Relaxed surfaces of Rb3Ge2Br7 (P21/c)

Miller indices refer to the conventional cell with roughly a = 10.1 Å, b = 12.8 Å, c = 13.2 Å, beta = 102.1°. A slab's termination, or an adsorbate's site, needn't be the most stable one. Unless it was free, the lattice is the bulk crystal's, which may come from another functional.

A (100) slab (56 Br, 16 Ge and 24 Rb atoms), relaxed in r2SCAN+rVV10:
96
Lattice="12.6103 0 0 0 13.0911 0 0 0 34.4655" pbc="T T F"
Rb 2.314 5.995 8.153
Rb 3.991 12.541 8.153
Br 2.331 2.47 8.325
Br 3.975 9.016 8.325
Br 6.236 1.924 9.012
Br 0.069 8.469 9.012
Br 5.63 5.686 9.082
Br 0.676 12.232 9.082
Br 11.864 4.834 9.21
Br 7.051 11.38 9.21
Ge 0.084 1.606 9.263
Ge 6.221 8.152 9.263
Br 9.645 0.938 10.204
Rb 8.627 4.185 10.174
Br 9.27 7.484 10.204
Rb 10.288 10.731 10.174
Ge 7.009 0.269 10.781
Ge 11.907 6.815 10.781
Rb 3.955 3.284 11.279
Rb 2.35 9.829 11.279
Br 2.1 6.328 11.493
Br 4.205 12.873 11.493
Br 0.665 1.792 11.688
Br 5.64 8.338 11.688
Br 7.051 2.871 13.019
Br 11.864 9.416 13.019
Br 10.61 4.855 13.136
Br 8.305 11.4 13.136
Rb 10.178 1.319 13.496
Rb 8.738 7.864 13.496
Ge 0.608 4.447 13.69
Ge 5.698 10.993 13.69
Rb 2.304 0.437 14.491
Rb 4.001 6.982 14.491
Br 3.487 3.664 14.571
Br 2.818 10.21 14.571
Br 0.723 6.378 15.302
Br 5.582 12.923 15.302
Br 12.55 2.738 15.478
Ge 6.415 3.056 15.497
Br 6.366 9.283 15.478
Ge 12.5 9.602 15.497
Br 7.052 5.523 15.641
Br 11.863 12.069 15.641
Br 8.688 2.165 16.444
Br 10.227 8.71 16.444
Rb 10.388 5.153 16.732
Rb 8.527 11.699 16.732
Rb 2.222 4.103 17.733
Rb 4.083 10.648 17.733
Br 2.383 0.546 18.022
Br 3.922 7.091 18.022
Br 5.558 3.732 18.825
Br 0.747 10.278 18.825
Ge 6.195 6.199 18.969
Br 0.061 6.518 18.988
Ge 0.11 12.745 18.969
Br 6.245 13.064 18.988
Br 11.887 2.878 19.164
Br 7.028 9.424 19.164
Br 9.123 5.592 19.895
Br 9.793 12.137 19.895
Rb 8.609 2.273 19.974
Rb 10.306 8.819 19.974
Ge 12.003 4.809 20.776
Ge 6.913 11.354 20.776
Rb 3.873 1.392 20.969
Rb 2.433 7.937 20.969
Br 2 4.401 21.33
Br 4.305 10.947 21.33
Br 5.559 6.385 21.446
Br 0.746 12.931 21.446
Br 6.97 0.918 22.777
Br 11.945 7.464 22.777
Br 10.51 2.928 22.972
Br 8.405 9.474 22.972
Rb 8.655 5.972 23.186
Rb 10.261 12.518 23.186
Ge 0.704 2.441 23.684
Ge 5.602 8.987 23.684
Br 3.34 1.772 24.261
Rb 3.983 5.071 24.292
Br 2.965 8.318 24.261
Rb 2.322 11.616 24.292
Ge 6.389 1.104 25.203
Ge 12.527 7.65 25.203
Br 0.746 4.422 25.255
Br 5.559 10.967 25.255
Br 6.981 3.569 25.384
Br 11.935 10.115 25.384
Br 12.541 0.786 25.453
Br 6.374 7.332 25.453
Br 8.636 0.24 26.141
Br 10.28 6.786 26.141
Rb 10.296 3.261 26.312
Rb 8.619 9.806 26.312

A (100) slab (56 Br, 16 Ge and 24 Rb atoms), relaxed in r2SCAN+rVV10:
96
Lattice="12.6103 0 0 0 13.0911 0 0 0 34.0801" pbc="T T F"
Br 7.039 2.937 7.979
Br 10.643 4.862 7.994
Br 11.876 9.482 7.979
Br 8.272 11.408 7.994
Rb 9.939 1.33 8.432
Rb 8.976 7.875 8.432
Ge 0.506 4.517 8.5
Ge 5.799 11.063 8.5
Br 3.586 3.67 9.504
Br 2.719 10.216 9.504
Rb 2.33 0.45 9.566
Rb 3.975 6.995 9.566
Br 12.554 2.757 10.185
Br 0.685 6.349 10.158
Br 6.361 9.302 10.185
Br 5.62 12.895 10.158
Ge 6.36 3.113 10.345
Ge 12.556 9.658 10.345
Br 7.044 5.595 10.566
Br 11.871 12.141 10.566
Br 8.723 2.137 11.401
Br 10.192 8.682 11.401
Rb 10.336 5.147 11.65
Rb 8.579 11.693 11.65
Rb 2.263 4.087 12.632
Rb 4.043 10.633 12.632
Br 2.391 0.564 12.987
Br 3.914 7.109 12.987
Br 5.561 3.752 13.803
Br 0.744 10.297 13.803
Br 6.226 0 13.853
Ge 6.221 6.196 13.912
Br 0.079 6.546 13.853
Ge 0.084 12.741 13.912
Br 11.907 2.917 14.012
Br 7.009 9.462 14.012
Br 9.125 5.585 14.826
Br 9.79 12.131 14.826
Rb 8.62 2.263 14.864
Rb 10.296 8.808 14.864
Ge 12.05 4.858 15.628
Ge 6.866 11.404 15.628
Rb 3.884 1.424 15.945
Rb 2.421 7.969 15.945
Br 2.031 4.45 16.176
Br 4.274 10.996 16.176
Br 5.602 6.414 16.382
Br 0.703 12.96 16.382
Br 7.009 0.924 17.698
Br 11.907 7.47 17.698
Br 10.579 2.888 17.904
Br 8.336 9.433 17.904
Rb 8.726 5.915 18.135
Rb 10.189 12.46 18.135
Ge 0.561 2.48 18.452
Ge 5.744 9.025 18.452
Rb 3.991 5.076 19.216
Rb 2.315 11.621 19.216
Br 3.485 1.753 19.255
Br 2.82 8.299 19.255
Br 0.704 4.421 20.069
Br 5.602 10.967 20.069
Br 12.531 0.792 20.227
Ge 6.389 1.143 20.168
Br 6.384 7.338 20.227
Ge 12.527 7.688 20.168
Br 7.049 3.587 20.277
Br 11.866 10.132 20.277
Br 8.696 0.229 21.093
Br 10.219 6.775 21.093
Rb 10.348 3.251 21.448
Rb 8.568 9.797 21.448
Rb 2.274 2.191 22.43
Rb 4.031 8.737 22.43
Br 3.887 5.201 22.679
Br 2.418 11.747 22.679
Br 5.566 1.743 23.515
Br 0.739 8.288 23.515
Ge 6.251 4.225 23.735
Ge 0.055 10.771 23.735
Br 11.926 0.989 23.922
Br 0.056 4.582 23.895
Br 6.99 7.535 23.922
Br 6.249 11.127 23.895
Rb 8.635 0.343 24.514
Rb 10.28 6.888 24.514
Br 9.024 3.668 24.576
Br 9.891 10.214 24.576
Ge 12.104 2.821 25.58
Rb 2.671 6.008 25.648
Ge 6.811 9.366 25.58
Rb 3.634 12.554 25.648
Br 1.967 2.476 26.086
Br 5.571 4.402 26.101
Br 4.338 9.021 26.086
Br 0.734 10.947 26.101

A (110) slab (56 Br, 16 Ge and 24 Rb atoms), relaxed in r2SCAN+rVV10:
96
Lattice="13.0911 0 0 -1.9176 15.9579 0 0 0 31.9349" pbc="T T F"
Rb 2.189 10.845 8.192
Br 5.574 10.422 8.4
Br -0.945 9.802 8.632
Ge 9.29 14.97 8.78
Rb 8.861 9.457 8.964
Br 2.93 7.706 9.17
Br 0.928 13.847 9.337
Br 6.556 6.941 9.489
Ge -0.319 7.075 9.723
Br 12.853 0.381 9.987
Br 10.317 6.449 10.002
Br 7.339 15.898 10.001
Rb 4.068 4.6 10.188
Br 9.435 12.871 10.192
Br 0.593 4.637 10.363
Ge 4.92 8.651 10.413
Rb 5.882 12.82 10.727
Ge 1.192 15.774 10.908
Rb 10.671 3.102 11.015
Br 7.091 3.398 11.329
Br 2.962 11.091 11.539
Rb -0.592 11.542 11.486
Br 3.615 15.391 11.46
Br -0.13 8.047 12.048
Br 7.529 10.017 12.176
Rb 7.889 6.453 12.692
Br 4.416 6.828 12.73
Br 0.235 14.626 12.944
Br 3.77 2.625 13.027
Rb 9.773 14.92 13.02
Br 0.011 2.11 13.373
Ge 6.254 2.166 13.423
Rb 1.4 5.247 13.61
Ge 2.535 9.29 13.583
Br 9.474 1.52 13.904
Br 6.808 13.42 13.879
Br 10.941 5.041 14.025
Br 10.167 11.622 14.249
Rb 3.239 13.399 14.259
Br 0.812 10.957 14.535
Ge 7.705 11.012 14.525
Br 4.479 10.209 14.918
Br 6.539 4.128 15.049
Ge 11.382 2.667 15.147
Rb 11.609 8.485 15.242
Br 8.289 8.164 15.604
Rb 2.264 0.937 15.736
Br 1.764 7.637 15.927
Br 5.574 0.377 16.008
Rb 5.074 7.077 16.198
Br 10.223 15.808 16.331
Rb 6.903 15.487 16.693
Ge 9.047 5.347 16.788
Br 0.8 3.886 16.885
Br 0.941 13.763 17.017
Br 4.609 13.015 17.4
Ge 10.807 12.96 17.409
Rb 2.181 10.573 17.676
Br 8.345 12.35 17.685
Br 9.488 2.973 17.909
Br 10.955 6.494 18.03
Br 11.704 10.552 18.056
Rb 5.938 2.767 18.325
Ge 2.885 14.682 18.351
Ge 1.085 5.848 18.512
Br 7.327 5.904 18.562
Br 3.568 5.389 18.908
Rb 8.739 9.052 18.915
Br 5.185 9.346 18.991
Br 2.922 1.186 19.205
Rb 12.54 1.561 19.243
Br 10.983 13.955 19.759
Br 5.55 15.925 19.887
Rb 6.013 12.43 20.449
Br 2.458 12.881 20.395
Br 1.805 8.581 20.475
Br 0.248 4.616 20.606
Rb 9.758 4.912 20.92
Ge 4.229 8.198 21.027
Rb -0.461 11.152 21.208
Ge 0.5 15.321 21.522
Br 6.746 3.377 21.571
Rb 3.271 3.414 21.746
Br 9.076 11.101 21.743
Br 10.112 1.565 21.933
Br 7.577 7.633 21.948
Br 11.173 8.074 21.934
Ge 7.657 0.939 22.212
Br 0.783 1.073 22.446
Br 4.493 10.125 22.598
Br 4.409 0.308 22.765
Rb 9.65 14.515 22.97
Ge 9.221 9.002 23.155
Br 6.366 14.17 23.303
Br -0.153 13.55 23.535
Rb 3.231 13.127 23.743

A (010) slab (28 Br, 8 Ge and 12 Rb atoms), relaxed in r2SCAN+rVV10:
48
Lattice="9.9656 0 0 2.5191 12.8465 0 0 0 28.6609" pbc="T T F"
Br 10.059 8.635 7.834
Ge 3.989 11.213 8.227
Br 6.228 10.289 8.738
Br 9.379 5.099 8.83
Ge 8.173 7.253 8.788
Br 1.817 0.699 8.962
Rb 2.125 6.887 10.09
Br 5.384 5.918 10.2
Rb 9.285 11.144 10.178
Br 2.843 10.377 10.339
Rb 4.374 2.644 10.466
Br 7.453 1.474 10.958
Br 8.86 7.903 11.238
Br 1.602 3.926 11.947
Rb 5.627 8.891 11.908
Rb 8.039 4.664 12.021
Rb 0.622 0.47 12.189
Br 6.563 12.358 12.278
Br 10.268 11.511 13.488
Ge 6.553 0.893 13.606
Br 2.988 7.002 13.593
Br 5.002 3.888 13.727
Ge 2.602 4.573 14.2
Br 3.862 10.615 14.25
Br 8.622 2.232 14.411
Ge 9.883 8.273 14.461
Br 7.483 8.959 14.934
Br 9.496 5.844 15.068
Ge 5.932 11.954 15.055
Br 2.217 1.336 15.173
Br 5.922 0.488 16.383
Rb 11.863 12.376 16.472
Rb 4.446 8.182 16.64
Br 10.883 8.92 16.714
Rb 6.858 3.956 16.753
Br 3.625 4.944 17.423
Br 5.032 11.372 17.703
Rb 8.11 10.202 18.195
Br 9.641 2.469 18.322
Rb 3.2 1.703 18.483
Br 7.1 6.929 18.461
Rb 10.359 5.959 18.571
Br 10.667 12.148 19.699
Br 3.106 7.748 19.831
Br 6.257 2.558 19.923
Ge 4.311 5.593 19.873
Ge 8.496 1.634 20.434
Br 2.425 4.212 20.827

A (10-2) slab (56 Br, 16 Ge and 24 Rb atoms), relaxed in r2SCAN+rVV10:
96
Lattice="12.6103 0 0 0 21.6383 0 0 0 28.4029" pbc="T T F"
Rb 4.219 9.695 8.18
Rb 2.086 20.514 8.18
Br 0.834 9.726 8.619
Br 5.471 20.545 8.619
Br 10.745 7.211 9.164
Br 8.17 18.031 9.164
Br 2.266 1.93 9.454
Br 4.039 12.749 9.454
Ge 0.534 7.454 9.701
Ge 5.771 18.273 9.701
Br 7.111 9.88 9.848
Br 11.804 20.699 9.848
Br 6.233 2.344 10.181
Rb 3.947 4.816 10.237
Br 0.073 13.163 10.181
Rb 2.358 15.635 10.237
Rb 10.445 10.513 10.473
Rb 8.47 21.332 10.473
Ge 0.026 2.231 10.767
Ge 6.279 13.05 10.767
Br 7.086 6.333 11.02
Br 3.685 8.078 10.956
Br 11.83 17.152 11.02
Br 2.62 18.897 10.956
Br 9.655 2.757 11.577
Br 0.644 4.559 11.588
Br 9.261 13.576 11.577
Br 5.662 15.378 11.588
Rb 4.053 0.278 11.966
Br 0.053 8.361 11.992
Ge 6.469 8.563 11.99
Rb 2.252 11.097 11.966
Br 6.252 19.181 11.992
Ge 12.447 19.382 11.99
Ge 7.048 3.213 12.461
Rb 10.169 5.963 12.489
Ge 11.868 14.032 12.461
Rb 8.746 16.782 12.489
Br 0.726 1.078 12.872
Br 5.58 11.897 12.872
Br 8.821 9.024 13.17
Br 10.095 19.844 13.17
Br 4.267 3.564 13.303
Br 2.039 14.383 13.303
Br 7.025 0.935 13.571
Br 11.89 11.754 13.571
Rb 2.371 6.624 13.821
Rb 3.935 17.443 13.821
Rb 10.24 1.395 14.582
Rb 8.676 12.214 14.582
Br 5.585 7.084 14.831
Br 0.72 17.904 14.831
Br 8.344 4.455 15.1
Br 10.572 15.274 15.1
Br 2.516 9.814 15.233
Br 3.789 20.633 15.233
Br 11.885 6.941 15.531
Br 7.031 17.76 15.531
Rb 2.441 2.056 15.914
Ge 5.562 4.807 15.942
Rb 3.864 12.876 15.914
Ge 0.743 15.626 15.942
Rb 8.558 7.742 16.437
Ge 0.164 10.275 16.413
Br 6.358 10.477 16.411
Rb 10.358 18.561 16.437
Ge 6.141 21.094 16.413
Br 12.558 21.296 16.411
Br 11.967 3.461 16.815
Br 2.955 5.262 16.826
Br 6.949 14.28 16.815
Br 3.35 16.081 16.826
Br 5.524 1.686 17.383
Br 9.99 10.76 17.447
Br 0.781 12.505 17.383
Br 8.925 21.579 17.447
Ge 12.584 5.788 17.636
Ge 6.332 16.608 17.636
Rb 4.14 8.325 17.93
Rb 2.165 19.144 17.93
Rb 8.663 3.203 18.166
Br 6.378 5.675 18.222
Rb 10.253 14.022 18.166
Br 12.538 16.494 18.222
Br 0.806 8.958 18.555
Br 5.499 19.778 18.555
Ge 12.076 0.565 18.702
Ge 6.84 11.384 18.702
Br 10.344 6.089 18.949
Br 8.571 16.909 18.949
Br 1.865 0.808 19.239
Br 4.44 11.627 19.239
Br 7.139 9.112 19.784
Br 11.776 19.932 19.784
Rb 10.525 9.143 20.223
Rb 8.391 19.962 20.223

A (001) slab (28 Br, 8 Ge and 12 Rb atoms), relaxed in r2SCAN+rVV10:
48
Lattice="9.9656 0 0 0 12.6103 0 0 0 30.3377" pbc="T T F"
Rb 5.898 10.153 8.353
Br 5.114 7.013 9.074
Br 8.619 8.567 9.432
Br 7.53 0.111 9.572
Ge 7.373 6.408 10.098
Rb 2.1 8.389 10.437
Br 6.188 3.401 10.484
Br 1.088 11.811 10.602
Ge 5.455 0.976 10.841
Br 4.722 10.411 11.403
Br 0.388 5.583 11.465
Rb 9.427 2.247 11.557
Br 6.85 7.07 12.443
Rb 8.121 10.44 12.35
Br 2.835 1.948 12.518
Ge 2.273 12.019 12.82
Br 6.52 0.817 13.095
Br 1.101 9.049 13.494
Rb 5.529 4.046 13.739
Ge 0.07 6.221 13.906
Br 0.141 0.064 14.143
Rb 4.34 8.757 14.435
Br 2.46 5.606 14.495
Br 8.981 3.89 14.579
Br 7.171 10.195 15.759
Br 3.727 11.911 15.843
Rb 1.847 2.452 15.903
Br 6.046 6.369 16.194
Ge 6.117 12.526 16.432
Rb 0.658 10.351 16.599
Br 5.086 2.744 16.844
Br 9.632 7.122 17.243
Ge 3.914 5.714 17.518
Br 3.352 8.253 17.82
Br 9.302 0.765 17.894
Rb 8.031 4.135 17.988
Rb 6.726 8.552 18.78
Br 1.465 4.106 18.934
Br 5.799 11.888 18.873
Ge 0.732 7.281 19.497
Br 5.099 5.505 19.735
Rb 4.087 2.084 19.901
Br 9.964 9.706 19.853
Ge 8.78 0.103 20.24
Br 8.623 6.417 20.766
Br 7.534 2.262 20.906
Br 1.073 0.708 21.264
Rb 0.289 3.848 21.985

A (011) slab (56 Br, 16 Ge and 24 Rb atoms), relaxed in r2SCAN+rVV10 with the first 55 atoms held:
96
Lattice="9.9656 0 0 2.5191 18.0015 0 0 0 35.0275" pbc="T T F"
Ge 2.148 3.19 12.558
Br 7.732 11.817 12.729
Br 9.643 17.836 13.318
Rb 3.07 8.683 13.389
Ge 3.408 12.995 13.376
Br 5.979 15.119 13.356
Rb 9.296 6.122 13.617
Br 6.472 3.816 13.747
Br 6.256 7.713 13.758
Br 11.298 11.611 13.826
Br 10.038 2.715 13.933
Rb 3.136 17.322 13.93
Br 2.727 5.25 14.208
Rb 9.376 14.511 14.217
Br 3.659 0.965 14.56
Ge 6.056 0.933 15.434
Ge 7.315 10.077 15.58
Br 4.918 10.951 15.564
Br 2.45 14.623 15.81
Br 10.435 8.556 15.895
Rb 5.57 5.783 16.422
Br 8.383 12.172 16.718
Br 8.237 16.744 16.693
Rb 5.636 14.236 16.774
Br 9.175 0.59 16.949
Rb 1.81 3.098 16.868
Br 9.029 5.162 16.924
Rb 1.877 11.551 17.22
Br 6.977 8.778 17.747
Br 4.996 2.711 17.832
Br 2.528 6.382 18.078
Ge 10.097 7.256 18.062
Ge 11.356 16.401 18.208
Br 3.788 16.368 19.082
Rb 8.037 2.822 19.425
Br 4.719 12.084 19.434
Rb 4.31 0.012 19.712
Br 7.374 14.618 19.709
Br 6.114 5.723 19.816
Br 11.156 9.621 19.884
Br 10.94 13.518 19.895
Rb 8.116 11.212 20.025
Br 1.468 2.215 20.286
Ge 4.039 4.339 20.266
Rb 4.377 8.65 20.253
Br 10.288 17.499 20.324
Br 9.68 5.516 20.913
Ge 5.298 14.143 21.085
Ge 2.148 12.024 21.557
Br 5.213 2.65 21.728
Br 7.124 8.668 22.318
Ge 0.889 3.827 22.376
Br 3.46 5.951 22.355
Rb 3.07 17.517 22.388
Rb 9.296 14.956 22.616
Br 11.162 9.725 7.998
Ge 1.165 7.628 9.324
Br 3.536 7.647 10.085
Br 4.947 3.053 10.416
Rb 10.715 11.977 10.458
Br 7.373 5.766 10.604
Br 8.548 14.795 10.672
Rb 6.628 9.077 10.755
Br 1.011 4.676 10.911
Br 1.271 0.79 10.99
Rb 8.32 2.45 11.021
Rb 6.89 17.873 11.337
Br 10.109 8.718 11.414
Br 4.018 11.354 11.361
Ge 6.486 13.55 11.406
Ge 5.297 5.109 11.903
Br 2.27 14.668 11.884
Br 8.755 2.456 22.81
Br 6.451 12.674 22.758
Br 6.248 16.562 22.806
Rb 10.468 8.124 22.862
Br 10.031 11.552 22.967
Br 2.718 14.114 23.205
Rb 6.877 5.441 23.254
Br 3.498 9.791 23.606
Ge 4.715 0.893 24.652
Br 2.313 1.826 24.713
Ge 5.823 9.856 24.664
Br 10.428 17.39 24.843
Br 9.986 5.41 24.897
Rb 5.512 14.597 25.51
Rb 3.254 5.146 25.602
Br 5.808 3.003 25.841
Br 5.619 7.617 25.819
Rb 1.879 12.045 25.825
Br 9.006 14.088 25.982
Rb 9.115 2.383 26.125
Br 5.011 11.418 26.703
Br 6.939 17.559 26.726
Ge 10.053 16.111 26.987
Br 2.418 15.199 27.15

A (10-1) slab (56 Br, 16 Ge and 24 Rb atoms), relaxed in r2SCAN+rVV10 with the first 60 atoms held:
96
Lattice="12.6103 0 0 0 14.8487 0 0 0 35.1668" pbc="T T F"
Br 2.382 2.389 12.261
Rb 8.541 0.075 12.547
Rb 8.61 4.96 12.567
Rb 8.743 9.842 12.626
Ge 12.508 12.528 13.01
Br 6.38 12.256 13.235
Br 6.23 2.592 13.31
Ge 0.102 2.32 13.535
Rb 3.868 5.006 13.919
Rb 4 9.889 13.978
Rb 4.069 14.774 13.998
Br 10.229 12.46 14.284
Br 10.564 7.398 14.439
Br 9.756 2.496 14.658
Br 0.713 9.935 14.995
Br 0.739 0.374 15.054
Ge 0.574 7.417 15.097
Br 0.703 4.072 15.29
Br 7.008 5.851 15.566
Ge 6.879 2.506 15.759
Br 7.044 9.549 15.802
Br 7.018 14.837 15.861
Br 3.451 7.427 16.198
Br 4.258 2.526 16.416
Br 3.924 12.312 16.572
Rb 10.305 0.034 16.878
Rb 10.173 4.917 16.937
Rb 10.374 9.998 16.858
Ge 6.408 7.603 17.321
Br 12.535 7.331 17.546
Br 0.075 12.516 17.62
Ge 6.203 12.243 17.846
Rb 2.438 0.081 18.229
Rb 2.305 4.964 18.289
Rb 2.236 9.849 18.309
Br 8.687 7.534 18.595
Br 8.352 2.472 18.75
Br 9.159 12.419 18.969
Br 5.592 5.009 19.306
Ge 5.731 2.491 19.408
Br 5.567 10.297 19.364
Br 5.602 13.995 19.601
Br 11.907 0.925 19.876
Br 11.872 4.623 20.113
Ge 12.037 12.429 20.07
Br 11.897 9.911 20.172
Br 2.854 2.502 20.509
Br 2.047 12.449 20.727
Br 2.382 7.386 20.883
Rb 8.541 5.072 21.169
Rb 8.61 9.957 21.189
Rb 8.743 14.84 21.248
Ge 12.508 2.678 21.632
Br 6.38 2.405 21.857
Br 6.23 7.59 21.931
Ge 0.102 7.318 22.157
Rb 3.868 10.004 22.54
Rb 4 0.038 22.6
Rb 4.069 4.923 22.62
Br 10.229 2.609 22.906
Br 4.016 7.383 8.066
Br 0.035 7.375 8.836
Ge 6.215 7.248 9.281
Rb 2.286 5.077 9.9
Rb 2.275 9.691 9.93
Rb 2.169 14.833 9.941
Br 8.293 12.387 10.145
Br 9.309 7.384 10.386
Br 5.543 0.037 10.626
Br 5.649 5.254 10.705
Ge 5.894 12.361 10.745
Br 5.693 8.974 11.034
Ge 11.762 7.295 11.193
Br 11.843 10.827 11.282
Br 11.821 4.739 11.381
Br 11.852 14.565 11.524
Br 2.757 12.348 11.91
Br 2.188 7.382 12.267
Br 10.422 12.464 22.9
Br 9.853 7.499 23.257
Br 0.758 5.281 23.643
Br 0.789 0.259 23.786
Br 0.767 9.02 23.885
Ge 0.848 12.551 23.973
Br 6.917 10.873 24.133
Ge 6.716 7.485 24.422
Br 7.068 4.96 24.541
Br 6.961 14.593 24.461
Br 3.302 12.463 24.781
Br 4.318 7.46 25.022
Rb 10.441 5.013 25.226
Rb 10.335 10.155 25.236
Rb 10.324 14.769 25.267
Ge 6.395 12.598 25.885
Br 12.575 12.471 26.331
Br 8.594 12.463 27.101

A (021) slab (56 Br, 16 Ge and 24 Rb atoms), relaxed in r2SCAN+rVV10 with the first 36 atoms held:
96
Lattice="9.9656 0 0 -4.9274 28.6208 0 0 0 27.0925" pbc="T T F"
Br -0.469 13.915 11.63
Br 4.969 20.072 11.629
Br 0.937 17.46 11.72
Br -1.269 24.589 11.809
Br 5.111 26.447 11.764
Br 1.545 27.551 11.933
Br 3.987 6.886 11.977
Rb 4.396 16.713 12.002
Rb -1.81 19.402 12.422
Rb 9.296 1.16 12.535
Ge 6.558 8.909 12.625
Br -1.332 10.364 12.634
Ge 1.128 24.283 12.628
Br 2.727 0.146 12.822
Rb 3.07 3.663 13.124
Br 0.791 21.808 13.134
Br 6.256 2.625 13.169
Br 7.732 6.845 13.482
Br 2.234 9.823 13.61
Br 3.71 14.043 13.924
Rb 6.896 13.005 13.969
Br 4.248 23.481 13.958
Br -2.727 16.523 14.271
Br 1.332 6.304 14.459
Ge 3.408 7.76 14.467
Ge 3.91 21.006 14.465
Rb 0.669 15.509 14.558
Rb -3.117 25.887 14.67
Br 5.979 9.782 15.116
Rb 0.642 28.576 15.091
Br 3.493 17.739 15.16
Br -0.073 18.842 15.329
Br 6.307 20.7 15.284
Br 4.101 27.829 15.372
Br 0.469 2.754 15.463
Br 0.069 25.217 15.463
Br 4.459 21.464 8.099
Br -3.676 25.636 8.347
Br 1.623 6.478 8.37
Rb -0.682 24.298 8.453
Br -0.036 27.737 8.574
Br 3.708 17.924 8.797
Ge 1.398 4.016 8.861
Rb 3.326 27.118 8.948
Ge 5.625 19.518 9.089
Rb 4.155 8.726 9.171
Br 0.98 0.656 9.444
Rb -1.705 11.487 9.502
Br 7.303 1.745 9.556
Br 1.588 10.774 9.647
Br -1.577 21.256 9.566
Br 3.707 3.671 9.662
Br 7.391 8.198 9.771
Br 3.016 14.314 9.898
Rb 1.716 20.47 10.016
Ge -0.076 15.856 10.059
Br -2.41 16.728 10.177
Br 2.173 23.899 10.289
Ge -2.819 27.283 10.437
Ge 5.237 0.694 10.593
Rb 5.699 23.264 10.718
Rb 6.773 4.95 10.756
Br 0.28 4.314 11.13
Br 5.12 11.531 11.082
Rb 0.524 7.772 11.353
Ge 2.721 12.434 11.457
Ge 7.245 4.235 15.635
Rb -0.524 8.896 15.74
Br 4.846 5.137 16.01
Br -0.28 12.354 15.962
Rb 3.192 11.719 16.337
Rb -0.661 22.025 16.374
Ge 4.729 15.975 16.499
Ge -2.109 18.006 16.656
Br 2.865 21.39 16.804
Br -2.517 28.561 16.915
Ge 0.076 0.812 17.034
Rb 3.323 24.819 17.077
Br 6.95 2.355 17.194
Br 2.574 8.47 17.322
Br 8.378 5.894 17.445
Br 6.258 12.998 17.431
Br 2.662 14.923 17.536
Br -3.351 24.033 17.527
Rb 1.705 5.182 17.591
Br -0.98 16.012 17.648
Rb 5.81 7.943 17.922
Ge -0.587 25.771 18.004
Rb 1.712 18.171 18.145
Ge -1.398 12.652 18.232
Br 1.331 27.365 18.295
Br 5.075 17.552 18.518
Rb 5.72 20.991 18.64
Br -1.623 10.19 18.723
Br -1.251 19.653 18.746
Br 0.579 23.826 18.993

A (111) slab (56 Br, 16 Ge and 24 Rb atoms), relaxed in r2SCAN+rVV10 with the first 42 atoms held:
96
Lattice="16.0728 0 0 7.7409 16.1548 0 0 0 29.8483" pbc="T T F"
Rb 6.048 6.83 12.486
Br 8.01 13.677 12.531
Br 15.577 1.932 12.767
Rb 2.45 4.084 12.809
Ge 6.059 1.141 12.869
Br 9.659 6.604 12.939
Rb 17.319 13.783 12.909
Ge 18.126 9.141 12.97
Rb 13.625 10.918 13.026
Br 12.325 3.66 13.662
Br 5.769 3.485 13.827
Br 9.035 0.86 13.915
Br 15.517 5.466 13.958
Br 11.47 13.487 14.032
Br 6.924 9.822 14.168
Ge 9.674 11.708 14.217
Br 19.252 7.221 14.336
Br 18.835 11.007 14.555
Rb 9.264 16.048 14.666
Ge 14.74 3.199 14.783
Rb 21.78 13.074 14.89
Rb 12.587 6.946 14.958
Ge 11.886 0.666 15.065
Rb 9.03 3.972 15.182
Br 15.532 9.012 15.293
Br 15.115 12.798 15.512
Ge 8.621 8.312 15.631
Br 11.371 10.198 15.681
Br 6.825 6.533 15.816
Br 1.518 3.005 15.934
Br 18.85 14.554 15.89
Br 4.784 0.38 16.021
Br 14.301 0.205 16.186
Rb 4.669 9.101 16.822
Rb 17.048 6.237 16.939
Ge 16.241 10.878 16.879
Br 8.636 13.416 16.909
Ge 4.495 2.724 16.98
Rb 15.844 15.936 17.039
Br 11.049 1.933 17.081
Br 10.284 6.343 17.318
Rb 12.246 13.19 17.362
Br 12.957 14.854 8.11
Rb 4.443 1.889 8.782
Ge 18.336 5.563 8.798
Br 17.333 3.316 9.136
Br 21.86 13.801 9.092
Rb 15.135 8.922 9.243
Br 13.347 1.379 9.305
Ge 14.629 13.301 9.288
Br 12.942 11.464 9.4
Br 10.865 5.147 9.709
Br 7.944 7.743 9.81
Br 4.379 5.072 9.994
Ge 22.29 15.703 10.609
Br 7.108 1.996 10.745
Br 17.115 6.58 10.696
Ge 10.382 7.445 10.665
Rb 10.816 13.858 10.7
Rb 6.928 10.934 10.816
Rb 14.15 4.509 10.854
Rb 10.575 1.99 11.139
Br 16.492 11.181 11.088
Br 20.029 9.338 11.342
Br 14.173 14.241 11.551
Br 13.328 7.735 11.689
Br 3.577 0.97 11.922
Br 10.263 10.591 12.028
Br 20.352 15.247 12.209
Br 14.015 4.773 17.64
Br 8.032 9.429 17.82
Br 6.977 2.894 17.926
Br 21.039 12.285 18.16
Br 4.122 5.779 18.298
Br 14.338 10.682 18.506
Rb 16.051 1.874 18.709
Br 17.875 8.838 18.76
Rb 11.367 9.086 19.032
Rb 20.217 15.511 18.995
Br 3.445 1.869 19.103
Rb 7.478 6.162 19.148
Ge 12.077 4.317 19.239
Ge 7.912 12.574 19.183
Br 17.253 13.44 19.152
Br 13.915 14.947 19.855
Br 10.351 12.277 20.038
Br 7.429 14.873 20.14
Br 5.353 8.556 20.448
Br 13.279 2.486 20.544
Ge 3.665 6.719 20.561
Rb 19.232 11.097 20.605
Br 9.293 0.549 20.712
Br 12.507 6.219 20.757
Rb 6.111 1.976 21.066
Ge 16.031 14.457 21.051
Br 5.337 5.165 21.739
